Relaxed crystal structures

Li2Ca4Si2O (I4/mmm), relaxed in r2SCAN:
{"group": "I4/mmm", "cell": {"a": 4.683, "c": 15.889}, "sites": [["O", "2a", 0, 0, 0], ["Ca", "4c", 0, 0.5, 0], ["Ca", "4e", 0, 0, 0.1487], ["Si", "4e", 0, 0, 0.3539], ["Li", "4d", 0, 0.5, 0.25]]}

Ca2YbBe3Si3 (P-6m2), relaxed in r2SCAN:
{"group": "P-6m2", "cell": {"a": 3.918, "c": 12.564}, "sites": [["Yb", "1a", 0, 0, 0], ["Ca", "2g", 0, 0, 0.3306], ["Be", "2h", "1/3", "2/3", 0.1557], ["Si", "2i", "2/3", "1/3", 0.1605], ["Si", "1d", "1/3", "2/3", 0.5], ["Be", "1f", "2/3", "1/3", 0.5]]}

Ca2ZrBe4Si2 (P-3m1), no spin, relaxed in r2SCAN:
{"group": "P-3m1", "cell": {"a": 3.799, "c": 12.421}, "sites": [["Zr", "1a", 0, 0, 0], ["Ca", "2c", 0, 0, 0.3259], ["Si", "2d", "1/3", "2/3", 0.1462], ["Be", "2d", "1/3", "2/3", 0.862], ["Be", "2d", "1/3", "2/3", 0.5004]]}
